Relaxed structures from a DFT study of an O vacancy near the interface of amorphous Al2O3 on amorphous InGa3Zn2O8

They can include metastable forms and reference structures, such as a clean host or a free molecule. Learned potentials proposed many of the starting structures, and made any amorphous part.

A reaction's end (Al52Ga30H2In10O157Zn20), relaxed in r2SCAN:
271
Lattice="11 0 0 0 11 0 0 0 25.3497" pbc="T T T"
Ga 8.358 3.912 0.23
O 7.854 9.377 0.22
O 0.293 9.925 0.279
In 2.512 3.896 0.413
O 5.582 7.211 0.645
Zn 7.519 0.316 0.677
Zn 3.622 0.668 0.655
Ga 9.583 9.104 0.92
Ga 5.535 5.244 0.951
Ga 3.465 7.356 0.973
O 3.681 5.475 1.123
O 8.954 5.48 1.13
O 5.787 3.192 1.196
In 10.995 6.208 1.249
O 1.537 7.74 1.176
O 8.975 2.839 1.618
O 3.006 2.283 1.656
Zn 10.916 2.892 1.685
O 3.301 10.099 1.71
O 0.36 1.013 1.759
Zn 1.447 9.708 1.898
O 8.981 10.564 2.125
O 6.257 0.351 2.169
O 0.791 4.474 2.315
O 9.867 7.806 2.321
Ga 6.033 2.096 2.612
O 5.995 5.527 2.78
Zn 8.303 6.401 2.753
O 3.941 7.815 2.765
Ga 10.286 0.39 3.149
O 7.256 7.997 3.083
Zn 8.688 3.667 3.295
Ga 2.821 2.01 3.438
Ga 5.622 7.298 3.357
Ga 3.854 9.859 3.436
In 7.288 10.015 3.455
O 0.377 9.841 3.592
O 7.271 2.441 3.942
O 4.643 2.544 3.856
Zn 4.773 4.58 3.897
O 0.94 6.722 3.852
Ga 10.704 8.081 3.959
O 2.864 0.34 4.112
Ga 1.266 4.812 4.07
O 9.998 1.862 4.281
O 8.699 5.243 4.304
Zn 2.786 7.139 4.297
O 5.421 9.747 4.383
O 1.758 2.948 4.565
O 3.104 5.219 4.663
O 8.653 10.674 4.927
O 2.951 8.911 5.024
Zn 1.605 10.35 5.127
Ga 8.301 1.514 5.217
O 5.16 7.216 5.175
Ga 5.481 2.447 5.56
O 5.893 4.261 5.612
O 10.03 7.997 5.635
O 0.515 4.698 5.813
Zn 10.688 2.912 5.871
Ga 4.612 8.848 5.976
O 6.64 1.137 6.112
In 7.797 4.989 6.221
Zn 4.783 5.85 6.417
O 8.745 2.858 6.505
In 2.432 3.854 6.524
Zn 10.743 6.324 6.598
O 4.041 2.433 6.733
In 9.116 9.569 6.698
O 0.551 10.288 6.685
O 4.528 10.442 6.989
O 7.081 9.159 7.209
O 0.946 2.457 7.441
Ga 6.305 10.808 7.398
O 9.19 5.721 7.492
O 1.341 7.045 7.464
O 3.622 5.083 7.748
O 6.299 6.003 7.652
Zn 1.484 0.578 7.775
O 4.207 8.041 7.79
Ga 0.853 8.735 7.767
O 8.844 0.248 8.088
Ga 4.431 1.921 8.45
In 8.036 2.217 8.498
O 10.112 8.831 8.468
O 6.116 1.172 8.702
Zn 2.876 6.694 8.721
Ga 3.851 9.781 8.672
In 6.173 7.817 8.781
O 3.138 0.734 8.89
O 2.017 9.53 8.898
Ga 5.441 4.826 8.954
O 7.122 3.998 9.086
Ga 0.369 2.738 9.217
Zn 8.773 5.133 9.27
O 9.652 3.224 9.545
O 5.488 9.711 9.617
O 0.249 0.869 9.701
O 4.491 3.291 9.668
O 1.612 3.949 9.837
Ga 9.583 10.937 9.798
Ga 9.508 7.9 9.926
O 4.848 6.296 9.967
O 7.784 7.3 9.974
Zn 1.912 0.042 10.372
O 10.079 6.227 10.375
Zn 6.288 0.247 10.571
O 8.204 1.012 10.568
O 2.118 6.915 10.641
Ga 3.076 3.333 10.839
O 9.795 9.473 10.988
In 0.746 5.388 11.216
O 2.998 9.796 11.318
O 2.443 1.731 11.518
In 9.161 2.596 11.689
Zn 7.834 6.308 11.745
Ga 4.419 6.367 11.773
Ga 2.194 8.291 11.91
O 5.306 1.021 12.062
O 10.995 3.537 12.078
O 8.197 4.457 12.139
O 3.531 4.664 12.053
O 6.07 6.903 12.411
Zn 3.675 0.144 12.543
O 10.288 1.039 12.812
Ga 1.067 1.516 12.797
Ga 9.85 9.107 12.846
O 3.493 7.48 12.993
O 8.496 7.839 12.962
O 0.625 8.329 13.001
O 0.665 5.647 13.319
Ga 6.184 1.85 13.413
O 1.969 0.029 13.515
Ga 6.736 8.237 13.546
O 8.03 2.094 13.619
O 5.994 3.665 13.674
Zn 4.118 4.124 13.778
Al 7.826 4.091 13.83
O 6.564 10.035 13.781
Al 0.157 4.057 13.858
O 1.368 2.77 14.047
Al 0.715 7.071 14.296
O 9.702 10.016 14.437
Ga 9.44 0.931 14.584
O 9.531 3.999 14.594
O 7.505 5.609 14.794
Al 3.763 7.519 14.838
O 4.211 5.708 15.015
O 5.525 1.355 15.126
O 5.782 7.615 15.101
O 3.401 9.313 15.124
Al 2.03 10.472 15.169
O 2.108 6.83 15.294
O 10.34 7.286 15.346
Al 6.484 10.833 15.325
O 3.321 3.429 15.519
Al 5.886 5.795 15.628
Al 8.779 6.496 15.748
Al 1.513 2.513 15.824
Al 2.553 5.138 15.848
O 8.08 0.358 15.923
O 10.559 1.893 15.894
O 0.851 4.298 15.862
Al 9.959 9.008 15.95
O 2.335 0.961 16.054
O 8.286 8.223 16.111
O 0.68 9.673 16.057
Al 4.82 2.689 16.182
Al 9.832 3.542 16.379
O 5.85 4.126 16.484
O 5.768 9.8 16.532
Al 6.62 8.226 16.77
Al 4.102 9.37 16.785
O 9.029 5.159 16.925
O 8.139 2.846 16.978
O 4.108 7.648 17.024
O 6.73 6.38 17.184
Al 7.366 4.399 17.374
Al 8.03 1.177 17.504
O 2.66 5.298 17.597
O 4.403 1.93 17.68
O 2.912 10.201 17.655
O 1.63 2.584 17.775
Al 1.153 9.644 17.801
Al 2.761 1.03 17.933
Al 2.917 6.976 18.126
O 10.395 3.476 18.195
O 1.466 7.965 18.231
O 10.263 9.151 18.175
Al 1.293 4.337 18.34
O 6.628 0.561 18.37
O 9.421 0.817 18.533
Al 10.981 1.806 18.538
O 6.94 8.527 18.514
O 0.98 0.254 18.593
O 0.233 5.733 18.602
Al 9.572 5.06 18.932
Al 7.341 6.812 18.929
Al 10.83 7.452 18.946
O 9.095 6.854 18.982
O 7.585 4.796 19.093
Al 5.251 1.506 19.224
Al 9.343 10.226 19.429
O 4.739 9.385 19.558
Al 6.499 9.988 19.558
O 3.503 0.921 19.689
O 3.551 6.8 19.75
O 6.062 2.907 20.127
O 1.984 4.252 20.07
O 6.05 6.458 20.12
O 0.529 1.929 20.258
Al 0.989 0.169 20.47
Al 6.226 4.696 20.526
Al 4.968 7.863 20.531
O 2.089 9.732 20.561
O 5.887 0.463 20.656
O 9.857 4.753 20.685
O 0.225 7.494 20.691
Al 3.773 10.411 20.653
Al 3.044 5.5 20.808
O 10.421 10.39 20.821
Al 1.405 3.037 21.241
H 8.653 7.134 21.151
O 6.418 8.854 21.274
O 4.46 4.593 21.378
H 7.957 7.244 21.386
Al 6.704 1.836 21.476
Al 1.777 8.161 21.521
Al 0.149 5.821 21.553
O 3.703 8.283 21.821
Al 7.841 9.709 21.773
O 1.913 6.287 21.909
O 8.378 2.378 21.952
O 7.27 4.862 22.037
Al 8.956 4.198 22.134
O 2.776 2.452 22.248
O 1.096 0.412 22.264
O 0.523 4.003 22.389
O 3.992 10.935 22.445
Al 4.227 3.38 22.648
Al 10.716 10.214 22.633
O 7.267 0.16 22.83
O 5.724 2.453 22.837
O 9.202 9.102 22.768
O 9.947 6.01 22.858
Al 2.573 0.829 23.03
O 0.908 8.847 23.038
O 5.107 6.451 23.306
Al 6.652 5.769 23.435
Al 4.281 7.947 23.435
Al 5.499 10.843 23.435
Al 8.576 1.444 23.481
Al 9.344 7.485 23.549
O 10.057 0.531 23.905
O 9.323 3.721 23.936
O 7.661 7.122 24.003
O 5.516 9.156 24.007
Al 0.085 4.027 24.065
O 4.115 3.494 24.409
O 2.976 8.05 24.61
O 2.164 0.581 24.69
Al 5.761 2.597 24.763
O 6.688 4.607 24.826
Al 1.14 8.413 24.784
O 5.196 0.849 24.866
O 7.582 1.947 24.875
O 0.985 5.208 24.997
O 10.344 7.734 25
Al 6.655 8.218 25.011
O 0.582 2.647 25.084
Al 0.462 0.79 25.241

A reaction's end (Al52Ga30H2In10O157Zn20), relaxed in r2SCAN:
271
Lattice="11 0 0 0 11 0 0 0 25.3497" pbc="T T T"
Ga 8.374 3.928 0.22
O 7.863 9.375 0.223
O 0.296 9.921 0.282
In 2.525 3.89 0.414
Zn 3.644 0.655 0.646
O 5.593 7.214 0.648
Zn 7.53 0.319 0.676
Ga 5.547 5.24 0.94
Ga 9.59 9.103 0.925
Ga 3.476 7.354 0.976
O 3.693 5.471 1.117
O 8.968 5.485 1.14
O 5.801 3.178 1.181
O 1.548 7.74 1.18
In 0.01 6.205 1.255
O 8.97 2.841 1.605
O 3.02 2.273 1.651
Zn 10.912 2.889 1.69
O 3.31 10.094 1.71
O 0.362 1.011 1.768
Zn 1.454 9.709 1.902
O 8.986 10.564 2.129
O 6.263 0.347 2.166
O 0.802 4.466 2.314
O 9.876 7.809 2.324
Ga 6.037 2.093 2.607
O 6 5.518 2.774
Zn 8.316 6.406 2.757
O 3.949 7.81 2.767
O 7.262 7.995 3.088
Ga 10.289 0.386 3.159
Zn 8.682 3.67 3.284
Ga 2.825 2.006 3.433
Ga 5.63 7.289 3.354
Ga 3.861 9.856 3.437
In 7.292 10.014 3.455
O 0.384 9.839 3.596
O 0.943 6.718 3.849
O 7.275 2.439 3.936
O 4.648 2.542 3.852
Zn 4.775 4.577 3.892
Ga 10.711 8.081 3.963
O 2.869 0.337 4.111
Ga 1.271 4.807 4.069
O 10 1.865 4.283
O 8.701 5.24 4.305
Zn 2.789 7.137 4.296
O 5.426 9.749 4.385
O 1.765 2.945 4.562
O 3.108 5.218 4.662
O 8.659 10.676 4.927
O 2.956 8.908 5.022
Zn 1.613 10.35 5.131
Ga 8.301 1.515 5.215
O 5.167 7.213 5.173
Ga 5.479 2.446 5.558
O 5.893 4.259 5.609
O 10.031 7.996 5.636
O 0.517 4.696 5.811
Zn 10.683 2.914 5.875
Ga 4.618 8.846 5.975
O 6.639 1.136 6.108
In 7.795 4.988 6.22
Zn 4.782 5.848 6.413
O 8.741 2.858 6.506
In 2.431 3.851 6.524
Zn 10.743 6.322 6.598
O 4.04 2.432 6.731
In 9.115 9.569 6.699
O 0.55 10.287 6.683
O 4.526 10.442 6.986
O 7.078 9.161 7.205
O 0.942 2.46 7.444
Ga 6.302 10.81 7.397
O 9.19 5.717 7.492
O 1.343 7.043 7.46
O 3.621 5.082 7.747
O 6.298 6.002 7.651
Zn 1.476 0.579 7.776
O 4.206 8.041 7.787
Ga 0.851 8.732 7.764
O 8.84 0.247 8.093
Ga 4.426 1.922 8.45
In 8.031 2.22 8.499
O 10.111 8.822 8.462
O 6.112 1.175 8.699
Zn 2.874 6.694 8.721
Ga 3.847 9.783 8.668
In 6.171 7.819 8.777
O 3.133 0.735 8.887
O 2.014 9.53 8.896
Ga 5.437 4.827 8.953
O 7.117 4 9.093
Ga 0.363 2.741 9.221
Zn 8.768 5.135 9.27
O 9.645 3.226 9.548
O 5.484 9.714 9.614
O 0.244 0.871 9.702
O 4.484 3.293 9.667
O 1.604 3.953 9.843
Ga 9.575 10.946 9.806
Ga 9.504 7.903 9.925
O 4.843 6.301 9.963
O 7.779 7.306 9.973
Zn 1.907 0.043 10.369
O 10.068 6.229 10.38
Zn 6.279 0.251 10.57
O 8.193 1.019 10.57
O 2.11 6.916 10.641
Ga 3.072 3.337 10.842
O 9.792 9.476 10.986
In 0.736 5.388 11.22
O 2.995 9.798 11.313
O 2.432 1.736 11.516
In 9.144 2.603 11.697
Zn 7.828 6.319 11.745
Ga 4.414 6.377 11.767
Ga 2.186 8.295 11.906
O 5.295 1.036 12.057
O 10.976 3.539 12.086
O 3.532 4.672 12.05
O 8.183 4.469 12.152
O 6.063 6.912 12.412
Zn 3.664 0.155 12.535
O 10.27 1.029 12.806
Ga 1.047 1.515 12.79
Ga 9.845 9.116 12.846
O 3.487 7.486 12.99
O 8.488 7.852 12.962
O 0.617 8.329 13
O 0.656 5.645 13.319
Ga 6.174 1.858 13.412
O 1.958 0.028 13.502
Ga 6.728 8.247 13.547
O 8.019 2.092 13.623
O 5.991 3.67 13.694
Al 7.808 4.11 13.843
Zn 4.127 4.157 13.777
O 6.543 10.047 13.775
Al 0.141 4.06 13.872
O 1.341 2.761 14.046
Al 0.71 7.07 14.292
O 9.701 10.015 14.445
Ga 9.416 0.923 14.583
O 9.509 4.003 14.607
O 7.487 5.626 14.818
Al 3.76 7.527 14.832
O 4.221 5.727 15.024
O 5.505 1.373 15.127
O 5.787 7.647 15.113
O 3.402 9.321 15.116
Al 2.028 10.476 15.155
O 2.107 6.833 15.286
Al 6.453 10.847 15.315
O 10.341 7.27 15.353
O 3.314 3.444 15.5
Al 5.882 5.844 15.677
Al 1.486 2.517 15.818
O 0.844 4.302 15.85
Al 2.546 5.141 15.841
Al 8.776 6.491 15.762
O 8.047 0.35 15.925
O 10.529 1.884 15.893
O 2.312 0.967 16.042
Al 9.976 8.996 15.952
O 0.694 9.658 16.043
O 8.303 8.229 16.116
Al 4.811 2.721 16.176
Al 9.785 3.516 16.389
O 5.834 4.167 16.519
O 5.755 9.822 16.544
Al 6.654 8.281 16.786
Al 4.092 9.37 16.779
O 8.994 5.141 16.934
O 8.098 2.815 16.997
O 4.103 7.651 17.02
O 6.72 6.46 17.233
Al 7.352 4.377 17.409
Al 7.993 1.14 17.52
O 2.665 5.285 17.591
O 2.904 10.215 17.639
O 4.363 1.969 17.67
O 1.594 2.576 17.763
Al 1.169 9.624 17.787
Al 2.725 1.041 17.912
Al 2.932 6.96 18.125
O 10.288 9.092 18.125
O 10.338 3.432 18.195
O 1.485 7.945 18.226
Al 1.307 4.318 18.344
O 6.564 0.589 18.394
O 9.386 0.702 18.523
Al 10.929 1.768 18.541
O 7.037 8.662 18.532
O 0.945 0.227 18.59
O 0.226 5.693 18.581
Al 9.56 5.027 18.941
Al 10.848 7.41 18.934
O 9.11 6.815 19.005
Al 7.372 6.895 18.958
O 7.574 4.783 19.112
Al 5.181 1.569 19.223
Al 9.424 10.078 19.423
O 4.671 9.378 19.53
Al 6.36 10.057 19.555
O 3.421 0.962 19.667
O 3.577 6.779 19.743
O 6.057 2.91 20.133
O 1.997 4.247 20.069
O 6.093 6.506 20.14
O 0.521 1.938 20.245
H 7.924 10.726 20.266
H 8.799 8.788 20.354
Al 0.992 0.188 20.478
Al 6.248 4.715 20.521
Al 4.958 7.873 20.524
O 2.095 9.752 20.579
Al 3.777 10.476 20.649
O 5.704 0.487 20.653
O 9.883 4.715 20.679
O 0.272 7.496 20.663
Al 3.051 5.498 20.816
O 10.397 10.464 20.851
Al 1.401 3.037 21.241
O 6.424 8.932 21.185
O 4.477 4.602 21.377
Al 6.686 1.801 21.469
Al 0.146 5.834 21.536
Al 1.794 8.168 21.521
Al 7.945 9.599 21.676
O 3.717 8.258 21.823
O 1.918 6.284 21.914
O 8.365 2.381 21.955
O 7.287 4.886 22.026
Al 8.962 4.203 22.132
O 2.784 2.458 22.246
O 1.102 0.436 22.273
O 0.534 4.011 22.397
O 3.974 10.918 22.465
Al 4.238 3.385 22.645
Al 10.734 10.228 22.648
O 7.272 0.139 22.738
O 5.726 2.444 22.832
O 9.904 6.059 22.781
O 9.224 9.109 22.81
Al 2.578 0.839 23.045
O 0.924 8.854 23.04
O 5.114 6.435 23.322
Al 8.555 1.385 23.443
Al 6.669 5.774 23.429
Al 4.286 7.929 23.44
Al 5.516 10.819 23.404
Al 9.357 7.492 23.563
O 10.059 0.527 23.906
O 9.337 3.784 23.937
O 7.669 7.132 23.993
O 5.534 9.137 23.981
Al 0.102 4.01 24.071
O 4.126 3.48 24.409
O 2.985 8.047 24.614
O 2.167 0.581 24.702
O 5.217 0.821 24.848
O 7.595 1.923 24.846
Al 5.773 2.572 24.751
O 6.705 4.614 24.824
Al 1.151 8.411 24.786
O 0.993 5.201 24.997
O 10.363 7.721 25.007
Al 6.664 8.218 25.008
O 0.582 2.637 25.093
Al 0.463 0.787 25.251

A reaction's end (Al52Ga30In10O157Zn20), relaxed in r2SCAN:
269
Lattice="11 0 0 0 11 0 0 0 25.3497" pbc="T T T"
Ga 8.362 3.916 0.23
O 7.86 9.377 0.214
O 0.29 9.908 0.283
In 2.521 3.893 0.421
O 5.582 7.216 0.649
Zn 7.53 0.318 0.684
Zn 3.622 0.66 0.653
Ga 5.543 5.248 0.947
Ga 9.582 9.094 0.921
Ga 3.464 7.353 0.977
O 3.688 5.473 1.124
O 8.949 5.479 1.143
O 5.795 3.192 1.195
O 1.534 7.728 1.176
In 10.992 6.196 1.252
O 8.978 2.837 1.616
O 3.008 2.275 1.658
Zn 10.921 2.874 1.693
O 3.3 10.092 1.711
O 0.361 0.994 1.764
Zn 1.446 9.698 1.902
O 8.981 10.557 2.128
O 6.262 0.349 2.172
O 0.794 4.461 2.317
O 9.869 7.801 2.321
Ga 6.037 2.096 2.612
O 5.998 5.527 2.78
Zn 8.3 6.4 2.761
O 3.938 7.811 2.769
O 7.256 7.998 3.086
Ga 10.286 0.378 3.157
Zn 8.69 3.669 3.291
Ga 2.825 2.005 3.441
Ga 5.622 7.298 3.359
Ga 3.853 9.854 3.438
In 7.288 10.015 3.461
O 0.379 9.831 3.597
O 7.276 2.441 3.941
O 4.647 2.542 3.857
Zn 4.776 4.579 3.896
O 0.94 6.714 3.852
Ga 10.703 8.072 3.962
O 2.865 0.335 4.115
Ga 1.268 4.804 4.072
O 10.004 1.858 4.282
O 8.703 5.24 4.309
Zn 2.785 7.134 4.303
O 5.42 9.743 4.385
O 1.762 2.943 4.568
O 3.106 5.214 4.664
O 8.66 10.673 4.927
O 2.95 8.906 5.028
Zn 1.605 10.345 5.13
Ga 8.305 1.514 5.216
O 5.161 7.213 5.177
Ga 5.485 2.446 5.56
O 5.897 4.259 5.612
O 10.03 7.992 5.638
O 0.518 4.693 5.815
Zn 10.692 2.906 5.874
Ga 4.612 8.845 5.98
O 6.642 1.132 6.107
In 7.801 4.986 6.224
Zn 4.788 5.846 6.418
O 8.748 2.855 6.506
In 2.436 3.851 6.527
Zn 10.747 6.321 6.601
O 4.046 2.432 6.734
In 9.122 9.568 6.702
O 0.55 10.285 6.688
O 4.531 10.44 6.991
O 7.086 9.159 7.211
O 0.95 2.454 7.445
Ga 6.307 10.807 7.398
O 9.194 5.717 7.496
O 1.346 7.043 7.466
O 3.626 5.081 7.75
O 6.303 6.002 7.654
Zn 1.485 0.574 7.78
O 4.209 8.041 7.794
Ga 0.856 8.732 7.771
O 8.85 0.247 8.093
Ga 4.435 1.921 8.452
In 8.041 2.217 8.501
O 10.116 8.828 8.472
O 6.121 1.172 8.701
Zn 2.881 6.693 8.723
Ga 3.854 9.783 8.676
In 6.178 7.818 8.782
O 3.143 0.735 8.893
O 2.019 9.534 8.899
Ga 5.447 4.826 8.957
O 7.127 3.998 9.089
Ga 0.373 2.738 9.22
Zn 8.777 5.134 9.274
O 9.656 3.225 9.548
O 5.493 9.711 9.619
O 0.253 0.869 9.706
O 4.495 3.292 9.67
O 1.615 3.951 9.84
Ga 9.586 10.938 9.804
Ga 9.511 7.901 9.932
O 4.853 6.296 9.97
O 7.787 7.301 9.977
Zn 1.917 0.046 10.377
O 10.082 6.229 10.379
Zn 6.292 0.248 10.572
O 8.207 1.015 10.572
O 2.122 6.918 10.642
Ga 3.081 3.336 10.842
O 9.794 9.475 10.993
In 0.75 5.39 11.219
O 3.004 9.799 11.318
O 2.446 1.735 11.521
In 9.163 2.6 11.692
Zn 7.836 6.311 11.748
Ga 4.422 6.37 11.775
Ga 2.198 8.294 11.909
O 5.311 1.023 12.064
O 10.996 3.541 12.084
O 8.198 4.461 12.143
O 3.534 4.667 12.056
O 6.072 6.908 12.413
Zn 3.679 0.148 12.545
O 10.29 1.042 12.816
Ga 1.069 1.522 12.801
Ga 9.852 9.111 12.854
O 3.495 7.482 12.995
O 8.5 7.84 12.969
O 0.629 8.334 13
O 0.673 5.651 13.32
Ga 6.187 1.855 13.415
O 1.973 0.034 13.515
O 8.033 2.103 13.624
Ga 6.738 8.241 13.55
O 5.993 3.669 13.675
Zn 4.116 4.128 13.783
Al 7.825 4.095 13.834
O 6.569 10.038 13.784
Al 0.159 4.064 13.863
O 1.371 2.776 14.051
Al 0.721 7.078 14.294
O 9.706 10.019 14.446
Ga 9.444 0.935 14.589
O 9.533 4.019 14.601
O 7.502 5.611 14.798
Al 3.764 7.522 14.841
O 4.212 5.712 15.02
O 5.526 1.359 15.127
O 5.783 7.618 15.105
O 3.405 9.317 15.123
Al 2.035 10.477 15.168
O 2.111 6.836 15.296
O 10.347 7.291 15.343
Al 6.486 10.838 15.328
O 3.321 3.435 15.526
Al 5.885 5.799 15.637
Al 8.788 6.496 15.734
Al 1.514 2.518 15.829
O 8.081 0.369 15.924
O 10.561 1.904 15.894
O 0.85 4.304 15.866
Al 2.554 5.144 15.856
Al 9.965 9.008 15.962
O 2.337 0.965 16.056
O 8.29 8.217 16.111
O 0.688 9.676 16.057
Al 4.822 2.693 16.184
Al 9.836 3.558 16.386
O 5.851 4.13 16.487
O 5.773 9.801 16.533
Al 6.625 8.225 16.769
Al 4.107 9.373 16.784
O 9.031 5.183 16.938
O 8.145 2.861 16.977
O 4.105 7.652 17.028
O 6.726 6.381 17.196
Al 7.367 4.414 17.376
Al 8.034 1.191 17.503
O 2.65 5.307 17.605
O 4.407 1.934 17.682
O 2.922 10.206 17.658
O 1.632 2.589 17.779
Al 1.162 9.648 17.798
Al 2.767 1.036 17.934
Al 2.914 6.984 18.134
O 10.402 3.485 18.195
O 1.465 7.974 18.238
O 10.252 9.147 18.156
Al 1.273 4.349 18.339
O 6.634 0.568 18.368
O 9.426 0.823 18.529
Al 10.986 1.812 18.539
O 6.945 8.534 18.507
O 0.983 0.254 18.593
O 0.21 5.751 18.586
Al 7.339 6.825 18.949
Al 9.56 5.069 18.952
Al 10.822 7.463 18.96
O 7.591 4.792 19.096
O 9.081 6.867 19.096
Al 5.257 1.506 19.224
Al 9.344 10.229 19.419
O 4.752 9.386 19.574
Al 6.511 9.988 19.553
O 3.513 0.924 19.69
O 3.547 6.806 19.76
O 6.066 2.907 20.127
O 1.964 4.269 20.074
O 6.047 6.449 20.119
O 0.533 1.929 20.26
Al 0.994 0.17 20.469
Al 6.231 4.695 20.523
Al 4.979 7.858 20.538
O 2.101 9.738 20.566
O 5.901 0.46 20.66
O 9.889 4.711 20.677
O 0.259 7.502 20.688
Al 3.781 10.417 20.655
Al 3.041 5.503 20.816
O 10.427 10.383 20.808
Al 1.391 3.049 21.245
O 6.466 8.8 21.253
O 4.457 4.587 21.377
Al 6.71 1.845 21.475
Al 0.144 5.833 21.538
Al 1.794 8.16 21.522
O 3.715 8.284 21.827
Al 7.847 9.695 21.759
O 1.915 6.286 21.926
O 8.378 2.383 21.973
O 7.279 4.878 22.027
Al 8.971 4.231 22.145
O 2.766 2.453 22.249
O 1.091 0.407 22.264
O 0.522 4.012 22.407
O 3.996 10.941 22.446
Al 4.222 3.376 22.647
Al 10.72 10.199 22.62
O 9.205 9.073 22.73
O 7.27 0.138 22.833
O 5.723 2.448 22.836
O 9.874 6.035 22.775
Al 2.568 0.827 23.028
O 0.914 8.843 23.039
O 5.099 6.441 23.316
Al 6.652 5.774 23.425
Al 4.281 7.941 23.442
Al 5.5 10.844 23.439
Al 8.566 1.41 23.474
Al 9.332 7.483 23.545
O 10.053 0.505 23.901
O 9.333 3.764 23.95
O 7.653 7.127 24.002
O 5.514 9.155 24.004
Al 0.098 3.99 24.081
O 4.115 3.485 24.411
O 2.976 8.046 24.615
O 2.165 0.561 24.689
Al 5.765 2.596 24.762
O 6.689 4.608 24.821
Al 1.139 8.402 24.782
O 5.2 0.848 24.871
O 7.591 1.941 24.87
O 0.98 5.189 25.003
O 10.344 7.717 24.989
Al 6.653 8.221 25.012
O 0.583 2.617 25.092
Al 0.462 0.767 25.244
